Relaxed point defects in Ga9Se9Sb7 (R3)

Each is one defect in a periodic cell, named by the atoms that it adds and removes. Nearby atoms may have rearranged, and its site needn't be the most stable one. Unless it was free, the lattice is the bulk crystal's, which may come from another functional.

Ga in place of one Se atom (Ga19Sb14Se17, charge -1), loosely relaxed in r2SCAN+rVV10:
50
Lattice="-5.5649 -9.6387 0 -11.1299 0 0 -5.5649 -3.2129 -13.7105" pbc="T T T"
Ga -20.447 -11.78 -12.618
Ga -11.142 -8.588 -12.591
Ga -16.653 -11.742 -12.543
Ga -12.847 -11.671 -12.508
Ga -18.558 -8.554 -12.531
Ga -14.848 -8.497 -12.547
Ga -16.688 -5.346 -12.53
Ga -9.256 -5.282 -12.514
Ga -12.967 -5.293 -12.43
Se -18.545 -10.719 -11.397
Se -14.79 -10.654 -11.388
Se -9.292 -7.453 -11.389
Se -7.387 -4.214 -11.352
Se -16.716 -7.484 -11.332
Se -12.977 -7.469 -11.337
Se -14.862 -4.26 -11.299
Se -11.085 -4.217 -11.282
Se -11.036 -10.644 -11.216
Sb -12.77 -4.686 -7.557
Sb -5.662 -3.296 -7.63
Sb -9.684 -1.868 -7.554
Sb -8.005 -10.132 -7.537
Sb -12.007 -8.78 -7.545
Sb -15.989 -7.429 -7.542
Sb -8.81 -6.049 -7.45
Sb -10.4 -10.683 -6.033
Sb -15.197 -5.144 -5.998
Sb -8.03 -3.691 -6
Sb -12.04 -2.404 -5.957
Sb -14.386 -9.264 -5.949
Sb -7.162 -7.898 -5.867
Sb -11.219 -6.532 -5.909
Ga -5.227 -7.268 -3.448
Se -11.212 -4.299 -2.463
Se -13.088 -7.528 -2.351
Se -9.115 -7.46 -2.367
Se -9.23 -1.182 -2.419
Se -5.561 -1.023 -2.401
Se -1.78 -0.889 -2.361
Se -3.803 -4.281 -2.308
Se -7.465 -4.154 -2.35
Ga -15.238 -8.625 -1.405
Ga -11.079 -8.509 -1.263
Ga -5.803 -5.632 -1.35
Ga -9.32 -5.292 -1.272
Ga -11.135 -2.163 -1.269
Ga -6.886 -8.218 -1.219
Ga -13.046 -5.37 -1.239
Ga -3.681 -2.045 -1.231
Ga -7.393 -2.068 -1.134

Ga in place of one Se atom (Ga19Sb14Se17, charge -3), loosely relaxed in r2SCAN+rVV10:
50
Lattice="-5.5649 -9.6387 0 -11.1299 0 0 -5.5649 -3.2129 -13.7105" pbc="T T T"
Ga -16.801 -11.722 -12.818
Ga -18.593 -8.587 -12.783
Ga -20.422 -11.772 -12.719
Ga -14.878 -8.533 -12.586
Ga -13.007 -11.75 -12.527
Ga -11.147 -8.548 -12.515
Ga -16.75 -5.333 -12.505
Ga -13.038 -5.327 -12.506
Ga -9.321 -5.293 -12.472
Se -14.924 -10.691 -11.46
Se -18.59 -10.687 -11.448
Se -11.13 -10.699 -11.36
Se -16.768 -7.514 -11.411
Se -9.263 -7.483 -11.387
Se -11.197 -4.181 -11.381
Se -13.024 -7.487 -11.335
Se -14.891 -4.243 -11.337
Se -7.45 -4.237 -11.28
Sb -19.037 -10.155 -7.592
Sb -9.5 -1.877 -7.562
Sb -8.751 -6.011 -7.463
Sb -5.524 -3.218 -7.5
Sb -15.76 -7.431 -7.438
Sb -12.676 -4.705 -7.299
Sb -11.865 -8.723 -7.235
Sb -7.099 -7.901 -5.963
Sb -7.937 -3.703 -5.95
Sb -11.849 -2.295 -5.92
Sb -10.169 -10.661 -5.846
Sb -15.146 -5.124 -5.822
Sb -14.242 -9.207 -5.672
Sb -11.126 -6.502 -5.554
Ga -13.092 -7.441 -3.282
Se -9.228 -7.466 -2.447
Se -5.582 -7.459 -2.397
Se -7.396 -4.263 -2.359
Se -11.127 -4.214 -2.442
Se -9.331 -1.122 -2.401
Se -5.602 -1.064 -2.369
Se -1.894 -1.015 -2.39
Se -3.745 -4.149 -2.343
Ga -11.502 -8.32 -1.616
Ga -13.019 -5.67 -1.572
Ga -14.569 -8.425 -1.496
Ga -9.307 -5.335 -1.305
Ga -7.424 -8.5 -1.236
Ga -5.537 -5.337 -1.226
Ga -11.179 -2.13 -1.224
Ga -7.457 -2.108 -1.223
Ga -3.761 -2.054 -1.175

Ga in place of one Se atom (Ga19Sb14Se17, charge +2, atomic moments summing to 0.6 μB), loosely relaxed in r2SCAN+rVV10:
50
Lattice="-5.5649 -9.6387 0 -11.1299 0 0 -5.5649 -3.2129 -13.7105" pbc="T T T"
Ga -16.711 -11.784 -12.553
Ga -20.402 -11.786 -12.493
Ga -12.975 -11.83 -12.528
Ga -18.569 -8.592 -12.538
Ga -14.78 -8.538 -12.469
Ga -16.735 -5.337 -12.505
Ga -9.25 -5.344 -12.496
Ga -11.207 -8.56 -12.382
Ga -12.994 -5.43 -12.317
Se -14.837 -10.722 -11.395
Se -16.713 -7.513 -11.391
Se -18.539 -10.721 -11.336
Se -11.138 -10.748 -11.307
Se -9.279 -7.506 -11.342
Se -14.874 -4.281 -11.3
Se -11.107 -4.272 -11.323
Se -7.424 -4.288 -11.266
Se -13.005 -7.518 -11.099
Sb -15.152 -11.42 -7.677
Sb -7.879 -10.093 -7.57
Sb -11.859 -8.791 -7.551
Sb -15.845 -7.383 -7.605
Sb -8.714 -6.127 -7.633
Sb -12.664 -4.625 -7.633
Sb -5.376 -3.236 -7.595
Sb -7.918 -3.716 -6.358
Sb -10.226 -10.612 -5.986
Sb -14.268 -9.24 -6.016
Sb -7.058 -7.851 -5.973
Sb -11.085 -6.476 -6.026
Sb -15.004 -5.15 -6.014
Sb -11.877 -2.367 -6.028
Ga -8.607 -3.584 -3.542
Se -13.004 -7.502 -2.515
Se -1.861 -1.109 -2.492
Se -9.207 -7.426 -2.411
Se -5.596 -7.434 -2.388
Se -9.215 -1.141 -2.355
Se -5.621 -1.145 -2.376
Se -11.011 -4.337 -2.32
Se -3.881 -4.287 -2.349
Ga -7.408 -8.628 -1.26
Ga -11.148 -8.518 -1.279
Ga -13.071 -5.411 -1.267
Ga -14.839 -8.482 -1.229
Ga -8.874 -5.259 -1.193
Ga -11.17 -2.142 -1.227
Ga -3.697 -2.14 -1.218
Ga -5.824 -5.301 -1.131
Ga -7.382 -2.236 -1.062

Ga in place of one Se atom (Ga19Sb14Se17, charge -2, atomic moments summing to 0.6 μB), loosely relaxed in r2SCAN+rVV10:
50
Lattice="-5.5649 -9.6387 0 -11.1299 0 0 -5.5649 -3.2129 -13.7105" pbc="T T T"
Ga -16.82 -11.757 -12.757
Ga -18.629 -8.594 -12.714
Ga -20.414 -11.744 -12.572
Ga -14.909 -8.539 -12.567
Ga -13.012 -11.754 -12.53
Ga -11.188 -8.529 -12.5
Ga -13.047 -5.351 -12.486
Ga -16.767 -5.323 -12.512
Ga -9.325 -5.29 -12.467
Se -14.933 -10.709 -11.46
Se -18.569 -10.679 -11.356
Se -16.795 -7.499 -11.408
Se -9.3 -7.474 -11.368
Se -11.204 -4.215 -11.351
Se -11.16 -10.68 -11.333
Se -13.067 -7.498 -11.302
Se -14.9 -4.255 -11.324
Se -7.46 -4.233 -11.275
Sb -18.988 -10.136 -7.582
Sb -5.458 -3.203 -7.56
Sb -9.451 -1.853 -7.581
Sb -15.741 -7.412 -7.488
Sb -8.675 -5.998 -7.549
Sb -12.623 -4.672 -7.424
Sb -11.812 -8.726 -7.333
Sb -7.057 -7.866 -5.975
Sb -7.865 -3.705 -6.004
Sb -10.149 -10.648 -5.877
Sb -15.066 -5.099 -5.897
Sb -11.804 -2.316 -5.948
Sb -14.199 -9.215 -5.771
Sb -11.015 -6.459 -5.734
Ga -12.98 -7.409 -3.347
Se -9.296 -7.5 -2.4
Se -5.526 -7.457 -2.385
Se -11.212 -4.254 -2.405
Se -7.479 -4.286 -2.38
Se -3.814 -4.146 -2.354
Se -5.617 -1.134 -2.378
Se -9.308 -1.036 -2.365
Se -1.896 -1.02 -2.417
Ga -11.55 -8.47 -1.547
Ga -13.193 -5.673 -1.493
Ga -14.546 -8.352 -1.311
Ga -9.37 -5.353 -1.28
Ga -7.416 -8.516 -1.247
Ga -5.609 -5.318 -1.221
Ga -11.185 -2.112 -1.234
Ga -7.484 -2.149 -1.209
Ga -3.749 -2.057 -1.171

Sb in place of one Ga atom (Ga17Sb15Se18, charge +2), loosely relaxed in r2SCAN+rVV10:
50
Lattice="-5.5649 -9.6387 0 -11.1299 0 0 -5.5649 -3.2129 -13.7105" pbc="T T T"
Sb -14.789 -8.621 -12.646
Ga -18.592 -8.579 -12.499
Ga -16.685 -5.265 -12.492
Ga -12.999 -5.258 -12.455
Ga -20.407 -11.779 -12.428
Ga -16.664 -11.775 -12.365
Ga -11.075 -8.57 -12.444
Ga -9.254 -5.34 -12.41
Ga -12.981 -11.759 -12.335
Se -18.54 -10.689 -11.265
Se -16.69 -7.477 -11.332
Se -12.967 -7.441 -11.258
Se -11.105 -10.676 -11.208
Se -9.255 -7.494 -11.234
Se -14.853 -4.27 -11.217
Se -11.116 -4.286 -11.214
Se -7.388 -4.29 -11.204
Se -14.845 -10.729 -10.967
Sb -9.558 -1.912 -7.88
Sb -11.865 -8.715 -7.775
Sb -12.805 -4.677 -7.802
Sb -5.506 -3.216 -7.757
Sb -8.026 -9.996 -7.715
Sb -15.998 -7.274 -7.701
Sb -8.743 -6.011 -7.745
Sb -14.328 -9.24 -6.355
Sb -7.938 -3.693 -6.277
Sb -11.966 -2.344 -6.347
Sb -11.146 -6.43 -6.176
Sb -10.364 -10.585 -6.139
Sb -7.181 -7.799 -6.059
Sb -15.104 -5.064 -6.103
Se -11.256 -4.14 -2.514
Se -9.252 -7.487 -2.401
Se -7.3 -4.16 -2.448
Se -3.722 -4.208 -2.35
Se -9.265 -1.007 -2.4
Se -12.96 -7.477 -2.337
Se -5.56 -7.46 -2.316
Se -5.546 -0.987 -2.294
Se -1.886 -0.967 -2.327
Ga -9.298 -5.203 -1.68
Ga -14.829 -8.535 -1.152
Ga -13.01 -5.318 -1.221
Ga -5.546 -5.317 -1.166
Ga -11.131 -2.044 -1.223
Ga -7.428 -2.048 -1.179
Ga -11.103 -8.492 -1.11
Ga -7.42 -8.489 -1.095
Ga -3.704 -2.091 -1.124

Sb in place of one Ga atom (Ga17Sb15Se18, charge -2), loosely relaxed in r2SCAN+rVV10:
50
Lattice="-5.5649 -9.6387 0 -11.1299 0 0 -5.5649 -3.2129 -13.7105" pbc="T T T"
Sb -14.372 -8.328 -12.96
Ga -16.701 -11.617 -12.618
Ga -20.52 -11.755 -12.471
Ga -13.119 -11.714 -12.504
Ga -18.596 -8.445 -12.462
Ga -11.603 -8.468 -12.36
Ga -9.319 -5.355 -12.417
Ga -16.758 -5.51 -12.338
Ga -12.971 -5.41 -12.144
Se -18.605 -10.686 -11.419
Se -14.924 -10.417 -11.443
Se -9.413 -7.522 -11.368
Se -11.252 -10.677 -11.309
Se -14.934 -4.244 -11.256
Se -7.486 -4.201 -11.306
Se -11.076 -4.048 -11.32
Se -16.999 -7.449 -10.984
Se -12.702 -7.127 -10.495
Sb -15.76 -7.364 -7.765
Sb -8.659 -5.976 -7.816
Sb -12.655 -4.581 -7.782
Sb -9.449 -1.859 -7.802
Sb -19.041 -10.094 -7.722
Sb -5.456 -3.21 -7.683
Sb -11.786 -8.808 -7.647
Sb -7.05 -7.804 -6.173
Sb -11.038 -6.424 -6.173
Sb -7.898 -3.713 -6.17
Sb -11.812 -2.296 -6.161
Sb -14.238 -9.267 -6.127
Sb -14.986 -5.106 -6.114
Sb -10.183 -10.641 -5.99
Se -9.299 -7.78 -2.775
Se -11.219 -4.295 -2.576
Se -13.068 -7.508 -2.4
Se -5.608 -7.482 -2.352
Se -7.395 -4.269 -2.439
Se -3.719 -4.259 -2.389
Se -5.654 -1.171 -2.25
Se -1.822 -1.142 -2.326
Se -9.262 -1.171 -2.188
Ga -9.347 -5.618 -1.677
Ga -11.145 -8.573 -1.329
Ga -14.915 -8.59 -1.172
Ga -7.502 -8.569 -1.246
Ga -12.994 -5.336 -1.21
Ga -5.575 -5.314 -1.084
Ga -11.141 -2.305 -1.09
Ga -3.706 -2.164 -1.138
Ga -7.455 -2.305 -0.931

Sb in place of one Ga atom (Ga17Sb15Se18, charge +1, atomic moments summing to 0.6 μB), loosely relaxed in r2SCAN+rVV10:
50
Lattice="-5.5649 -9.6387 0 -11.1299 0 0 -5.5649 -3.2129 -13.7105" pbc="T T T"
Sb -14.642 -8.708 -12.72
Ga -18.523 -8.595 -12.558
Ga -16.654 -5.346 -12.561
Ga -20.42 -11.772 -12.464
Ga -11.061 -8.557 -12.452
Ga -12.971 -5.274 -12.511
Ga -16.629 -11.792 -12.358
Ga -9.233 -5.35 -12.443
Ga -13.022 -11.784 -12.326
Se -16.593 -7.554 -11.414
Se -18.543 -10.7 -11.31
Se -9.192 -7.512 -11.29
Se -12.925 -7.399 -11.28
Se -7.338 -4.362 -11.257
Se -14.842 -4.285 -11.296
Se -11.108 -4.318 -11.251
Se -11.116 -10.677 -11.239
Se -14.846 -10.914 -10.897
Sb -8.017 -10.054 -7.68
Sb -11.937 -8.74 -7.713
Sb -15.975 -7.342 -7.67
Sb -8.769 -6.01 -7.71
Sb -12.786 -4.625 -7.724
Sb -5.564 -3.232 -7.731
Sb -9.614 -1.873 -7.654
Sb -7.956 -3.724 -6.16
Sb -10.378 -10.607 -6.098
Sb -14.331 -9.205 -6.139
Sb -11.163 -6.454 -6.12
Sb -15.135 -5.089 -6.089
Sb -12.027 -2.338 -6.127
Sb -7.194 -7.821 -6.038
Se -11.286 -4.11 -2.642
Se -7.295 -4.128 -2.507
Se -12.971 -7.466 -2.361
Se -9.27 -7.381 -2.386
Se -3.737 -4.186 -2.375
Se -9.274 -0.992 -2.43
Se -1.903 -0.909 -2.359
Se -5.588 -7.427 -2.325
Se -5.535 -0.925 -2.318
Ga -9.337 -5.05 -1.632
Ga -12.997 -5.287 -1.283
Ga -11.16 -2.05 -1.291
Ga -14.854 -8.515 -1.185
Ga -5.569 -5.28 -1.179
Ga -3.704 -2.058 -1.161
Ga -7.412 -2.03 -1.233
Ga -11.09 -8.436 -1.108
Ga -7.463 -8.441 -1.088

Sb in place of one Ga atom (Ga17Sb15Se18, charge -1, atomic moments summing to 0.5 μB), loosely relaxed in r2SCAN+rVV10:
50
Lattice="-5.5649 -9.6387 0 -11.1299 0 0 -5.5649 -3.2129 -13.7105" pbc="T T T"
Sb -14.507 -8.308 -12.971
Ga -16.674 -11.677 -12.59
Ga -18.535 -8.528 -12.571
Ga -20.459 -11.77 -12.456
Ga -13.071 -11.709 -12.483
Ga -16.745 -5.378 -12.467
Ga -9.285 -5.313 -12.416
Ga -11.268 -8.41 -12.215
Ga -12.958 -5.417 -12.22
Se -18.56 -10.683 -11.394
Se -14.9 -10.523 -11.391
Se -11.185 -10.686 -11.279
Se -16.698 -7.531 -11.346
Se -9.181 -7.475 -11.284
Se -14.906 -4.266 -11.262
Se -7.43 -4.213 -11.283
Se -11.078 -4.103 -11.291
Se -12.656 -7.209 -10.632
Sb -12.619 -4.617 -7.765
Sb -9.391 -1.902 -7.785
Sb -18.989 -10.101 -7.69
Sb -15.752 -7.382 -7.729
Sb -8.591 -5.993 -7.717
Sb -11.732 -8.843 -7.636
Sb -5.407 -3.238 -7.645
Sb -11.009 -6.459 -6.154
Sb -11.767 -2.338 -6.17
Sb -14.195 -9.288 -6.133
Sb -6.993 -7.845 -6.098
Sb -14.938 -5.139 -6.09
Sb -7.836 -3.713 -6.107
Sb -10.132 -10.659 -5.976
Se -9.365 -7.714 -2.716
Se -11.408 -4.203 -2.677
Se -13.107 -7.516 -2.429
Se -7.546 -4.302 -2.36
Se -1.941 -1.073 -2.387
Se -5.657 -7.424 -2.255
Se -3.915 -4.269 -2.291
Se -5.713 -1.163 -2.279
Se -9.32 -1.117 -2.273
Ga -9.638 -5.535 -1.678
Ga -11.203 -8.582 -1.307
Ga -13.106 -5.341 -1.29
Ga -14.932 -8.579 -1.162
Ga -7.562 -8.543 -1.223
Ga -11.229 -2.201 -1.209
Ga -3.78 -2.129 -1.137
Ga -5.777 -5.303 -0.971
Ga -7.544 -2.258 -0.979

Sb in place of one Se atom (Ga18Sb15Se17, charge +1), relaxed in r2SCAN+rVV10:
50
Lattice="-5.5649 -9.6387 0 -11.1299 0 0 -5.5649 -3.2129 -13.7105" pbc="T T T"
Ga -14.878 -8.548 -12.651
Ga -11.164 -8.539 -12.633
Ga -16.739 -5.33 -12.552
Ga -13.018 -5.314 -12.598
Ga -20.412 -11.781 -12.532
Ga -16.712 -11.759 -12.526
Ga -13.001 -11.757 -12.547
Ga -18.586 -8.566 -12.541
Ga -9.297 -5.314 -12.528
Se -13.023 -7.481 -11.463
Se -14.852 -10.657 -11.383
Se -11.139 -10.663 -11.396
Se -16.715 -7.49 -11.409
Se -9.325 -7.482 -11.39
Se -14.869 -4.283 -11.356
Se -11.167 -4.269 -11.357
Se -18.563 -10.702 -11.341
Se -7.44 -4.252 -11.335
Sb -19.024 -10.118 -7.611
Sb -15.876 -7.452 -7.579
Sb -12.647 -4.66 -7.568
Sb -11.872 -8.763 -7.486
Sb -5.511 -3.284 -7.367
Sb -8.665 -6.028 -7.322
Sb -9.467 -1.868 -7.271
Sb -10.196 -10.589 -5.926
Sb -7.054 -7.96 -5.878
Sb -11.125 -6.485 -5.863
Sb -15 -5.223 -5.949
Sb -11.975 -2.361 -5.924
Sb -14.242 -9.146 -5.845
Sb -7.84 -3.77 -5.749
Sb -7.451 -4.252 -2.738
Se -9.31 -7.544 -2.481
Se -5.526 -7.531 -2.468
Se -11.231 -4.248 -2.482
Se -9.341 -1.019 -2.47
Se -1.894 -1.027 -2.451
Se -13 -7.477 -2.444
Se -3.664 -4.222 -2.442
Se -5.588 -0.993 -2.424
Ga -9.363 -5.363 -1.406
Ga -5.518 -5.365 -1.393
Ga -7.427 -8.531 -1.275
Ga -13.01 -5.346 -1.252
Ga -11.175 -2.114 -1.277
Ga -7.469 -2.08 -1.335
Ga -14.835 -8.568 -1.248
Ga -11.151 -8.53 -1.238
Ga -3.742 -2.089 -1.249

Sb in place of one Se atom (Ga18Sb15Se17, charge -1), loosely relaxed in r2SCAN+rVV10:
50
Lattice="-5.5649 -9.6387 0 -11.1299 0 0 -5.5649 -3.2129 -13.7105" pbc="T T T"
Ga -20.404 -11.811 -12.578
Ga -16.692 -11.798 -12.62
Ga -18.558 -8.597 -12.607
Ga -12.965 -11.796 -12.475
Ga -14.839 -8.562 -12.532
Ga -11.126 -8.589 -12.479
Ga -16.717 -5.366 -12.464
Ga -12.99 -5.361 -12.471
Ga -9.268 -5.365 -12.44
Se -18.534 -10.738 -11.391
Se -14.851 -10.709 -11.374
Se -11.1 -10.732 -11.302
Se -16.718 -7.539 -11.348
Se -12.99 -7.511 -11.301
Se -9.254 -7.539 -11.313
Se -14.851 -4.291 -11.295
Se -11.132 -4.263 -11.31
Se -7.419 -4.281 -11.246
Sb -8.742 -5.956 -7.671
Sb -5.559 -3.204 -7.664
Sb -9.585 -1.854 -7.669
Sb -7.955 -10.081 -7.644
Sb -11.922 -8.716 -7.552
Sb -15.88 -7.355 -7.604
Sb -12.731 -4.598 -7.584
Sb -7.16 -7.808 -6.062
Sb -7.957 -3.683 -6.1
Sb -10.3 -10.603 -6.041
Sb -14.331 -9.256 -6.034
Sb -11.075 -6.423 -6.012
Sb -15.133 -5.064 -6.034
Sb -11.933 -2.301 -6.04
Sb -13.014 -7.511 -2.898
Se -9.213 -7.506 -2.404
Se -5.593 -7.506 -2.377
Se -7.391 -4.292 -2.365
Se -11.111 -4.245 -2.404
Se -3.728 -4.228 -2.351
Se -9.301 -1.149 -2.383
Se -5.546 -1.126 -2.358
Se -1.862 -1.072 -2.376
Ga -11.204 -8.52 -1.356
Ga -14.773 -8.568 -1.318
Ga -12.98 -5.455 -1.34
Ga -7.413 -8.575 -1.189
Ga -9.278 -5.359 -1.249
Ga -5.546 -5.374 -1.194
Ga -11.148 -2.154 -1.183
Ga -7.423 -2.149 -1.191
Ga -3.706 -2.133 -1.152

Se in place of one Ga atom (Ga17Sb14Se19, charge -1), loosely relaxed in r2SCAN+rVV10:
50
Lattice="-5.5649 -9.6387 0 -11.1299 0 0 -5.5649 -3.2129 -13.7105" pbc="T T T"
Se -14.263 -8.81 -13.258
Ga -16.734 -11.737 -12.637
Ga -13.049 -11.818 -12.49
Ga -20.464 -11.818 -12.424
Ga -18.473 -8.539 -12.419
Ga -9.249 -5.376 -12.373
Ga -16.714 -5.52 -12.318
Ga -11.267 -8.441 -12.245
Ga -12.98 -5.459 -12.214
Se -14.915 -10.422 -11.607
Se -18.552 -10.76 -11.349
Se -11.207 -10.716 -11.296
Se -9.223 -7.534 -11.252
Se -11.068 -4.136 -11.31
Se -14.886 -4.293 -11.208
Se -7.426 -4.249 -11.224
Se -16.772 -7.543 -11.112
Se -12.75 -7.296 -10.74
Sb -14.979 -11.38 -7.914
Sb -15.728 -7.206 -7.764
Sb -8.628 -5.867 -7.813
Sb -12.649 -4.505 -7.789
Sb -7.88 -9.972 -7.73
Sb -11.73 -8.716 -7.669
Sb -5.393 -3.109 -7.679
Sb -14.212 -9.173 -6.203
Sb -7.003 -7.685 -6.18
Sb -11.003 -6.334 -6.185
Sb -7.88 -3.565 -6.229
Sb -11.746 -2.212 -6.248
Sb -14.95 -4.988 -6.073
Sb -10.144 -10.532 -5.995
Se -9.307 -7.826 -2.73
Se -11.269 -4.323 -2.494
Se -13.089 -7.558 -2.416
Se -7.434 -4.318 -2.401
Se -1.855 -1.199 -2.354
Se -5.619 -7.493 -2.262
Se -3.79 -4.347 -2.263
Se -5.65 -1.248 -2.267
Se -9.306 -1.173 -2.247
Ga -9.397 -5.631 -1.792
Ga -11.193 -8.652 -1.343
Ga -7.496 -8.653 -1.219
Ga -14.903 -8.636 -1.134
Ga -13.036 -5.437 -1.148
Ga -11.165 -2.266 -1.07
Ga -3.711 -2.211 -1.096
Ga -5.676 -5.364 -0.987
Ga -7.503 -2.278 -0.976

Se in place of one Ga atom (Ga17Sb14Se19, charge -3), loosely relaxed in r2SCAN+rVV10:
50
Lattice="-5.5649 -9.6387 0 -11.1299 0 0 -5.5649 -3.2129 -13.7105" pbc="T T T"
Se -16.565 -5.231 -13.323
Ga -20.472 -12.07 -12.382
Ga -12.995 -12.007 -12.357
Ga -16.697 -11.776 -12.429
Ga -11.213 -8.571 -12.409
Ga -18.457 -8.49 -12.412
Ga -15.114 -8.397 -12.377
Ga -9.104 -5.268 -12.316
Ga -13.244 -5.211 -12.324
Se -18.616 -10.718 -11.428
Se -14.823 -10.65 -11.407
Se -11.147 -10.752 -11.32
Se -13.092 -7.454 -11.315
Se -9.315 -7.513 -11.318
Se -11.14 -4.308 -11.347
Se -16.827 -7.671 -10.908
Se -7.602 -4.181 -10.833
Se -14.688 -4.152 -10.745
Sb -19.029 -10.066 -7.796
Sb -11.815 -8.731 -7.828
Sb -12.639 -4.626 -7.778
Sb -5.508 -3.225 -7.777
Sb -9.467 -1.841 -7.804
Sb -15.791 -7.279 -7.738
Sb -8.682 -5.972 -7.745
Sb -10.266 -10.584 -6.169
Sb -14.187 -9.194 -6.203
Sb -7.889 -3.687 -6.15
Sb -11.861 -2.311 -6.209
Sb -7.054 -7.822 -6.144
Sb -11.056 -6.51 -6.127
Sb -15.001 -5.007 -6.107
Se -11.171 -4.408 -2.686
Se -9.14 -1.007 -2.724
Se -2.023 -0.996 -2.67
Se -13.02 -7.488 -2.266
Se -9.264 -7.466 -2.263
Se -5.579 -7.529 -2.246
Se -3.747 -4.255 -2.243
Se -7.48 -4.245 -2.217
Se -5.579 -1.104 -2.217
Ga -11.145 -2.115 -1.834
Ga -12.933 -5.288 -1.15
Ga -14.863 -8.737 -1.127
Ga -7.436 -8.706 -1.108
Ga -11.134 -8.559 -1.131
Ga -5.616 -5.363 -1.094
Ga -9.441 -5.263 -1.118
Ga -3.614 -2.082 -1.071
Ga -7.593 -2.049 -1.074

Se in place of one Ga atom (Ga17Sb14Se19, charge -2, atomic moments summing to 0.6 μB), loosely relaxed in r2SCAN+rVV10:
50
Lattice="-5.5649 -9.6387 0 -11.1299 0 0 -5.5649 -3.2129 -13.7105" pbc="T T T"
Se -16.545 -5.138 -13.261
Ga -18.546 -8.454 -12.505
Ga -15.011 -8.43 -12.474
Ga -16.702 -11.73 -12.427
Ga -11.205 -8.516 -12.401
Ga -20.42 -11.94 -12.301
Ga -13.021 -11.943 -12.314
Ga -13.234 -5.18 -12.314
Ga -9.134 -5.229 -12.315
Se -18.555 -10.593 -11.357
Se -11.159 -10.691 -11.296
Se -14.87 -10.574 -11.341
Se -9.311 -7.471 -11.291
Se -13.096 -7.427 -11.299
Se -16.809 -7.288 -11.348
Se -11.152 -4.262 -11.35
Se -7.663 -4.12 -10.807
Se -14.651 -4.073 -10.731
Sb -11.766 -8.797 -7.801
Sb -15.826 -7.437 -7.831
Sb -12.57 -4.688 -7.771
Sb -5.49 -3.265 -7.8
Sb -9.461 -1.943 -7.766
Sb -18.999 -10.144 -7.695
Sb -8.637 -6.046 -7.703
Sb -14.179 -9.257 -6.231
Sb -15.006 -5.158 -6.235
Sb -10.259 -10.666 -6.12
Sb -7.001 -7.883 -6.095
Sb -11.024 -6.571 -6.101
Sb -7.837 -3.751 -6.131
Sb -11.833 -2.402 -6.129
Se -11.186 -4.439 -2.651
Se -9.209 -1.019 -2.642
Se -2.025 -1.001 -2.615
Se -13.054 -7.531 -2.292
Se -9.267 -7.502 -2.312
Se -7.469 -4.234 -2.265
Se -3.787 -4.24 -2.307
Se -5.591 -7.528 -2.2
Se -5.607 -1.09 -2.204
Ga -11.191 -2.182 -1.803
Ga -13.02 -5.335 -1.224
Ga -9.383 -5.316 -1.192
Ga -14.884 -8.724 -1.069
Ga -7.46 -8.686 -1.076
Ga -11.148 -8.54 -1.134
Ga -5.627 -5.339 -1.097
Ga -7.593 -2.065 -1.066
Ga -3.654 -2.096 -1.074

Se in place of one Sb atom (Ga18Sb13Se19, charge -1), loosely relaxed in r2SCAN+rVV10:
50
Lattice="-5.5649 -9.6387 0 -11.1299 0 0 -5.5649 -3.2129 -13.7105" pbc="T T T"
Ga -20.369 -11.734 -12.456
Ga -16.673 -11.714 -12.462
Ga -12.95 -11.72 -12.496
Ga -14.833 -8.462 -12.522
Ga -11.122 -8.5 -12.454
Ga -16.711 -5.295 -12.455
Ga -12.983 -5.268 -12.481
Ga -18.55 -8.52 -12.43
Ga -9.268 -5.286 -12.424
Se -11.1 -10.654 -11.296
Se -14.794 -10.605 -11.345
Se -16.678 -7.443 -11.276
Se -12.991 -7.407 -11.312
Se -14.842 -4.232 -11.275
Se -11.132 -4.212 -11.26
Se -7.416 -4.197 -11.254
Se -18.521 -10.67 -11.246
Se -9.277 -7.439 -11.248
Sb -12.074 -8.847 -7.919
Sb -7.784 -6.229 -7.858
Sb -9.764 -2.184 -7.925
Sb -13.022 -4.765 -7.708
Sb -5.626 -3.14 -7.7
Sb -7.878 -10.11 -7.496
Sb -16.128 -7.311 -7.391
Se -11.642 -6.673 -6.507
Sb -14.232 -9.771 -6.269
Sb -8.031 -3.796 -6.294
Sb -10.466 -10.404 -6.157
Sb -11.957 -2.619 -6.122
Sb -15.294 -4.931 -5.974
Sb -7.165 -7.99 -5.692
Se -12.969 -7.442 -2.385
Se -9.263 -7.43 -2.387
Se -11.14 -4.228 -2.385
Se -7.389 -4.211 -2.393
Se -9.281 -1.013 -2.384
Se -5.544 -1.009 -2.361
Se -1.852 -1.015 -2.392
Se -5.518 -7.421 -2.348
Se -3.685 -4.205 -2.316
Ga -14.805 -8.52 -1.177
Ga -11.117 -8.503 -1.186
Ga -7.399 -8.508 -1.218
Ga -12.97 -5.317 -1.159
Ga -9.263 -5.274 -1.23
Ga -5.558 -5.28 -1.165
Ga -11.135 -2.087 -1.189
Ga -7.417 -2.07 -1.2
Ga -3.697 -2.063 -1.145
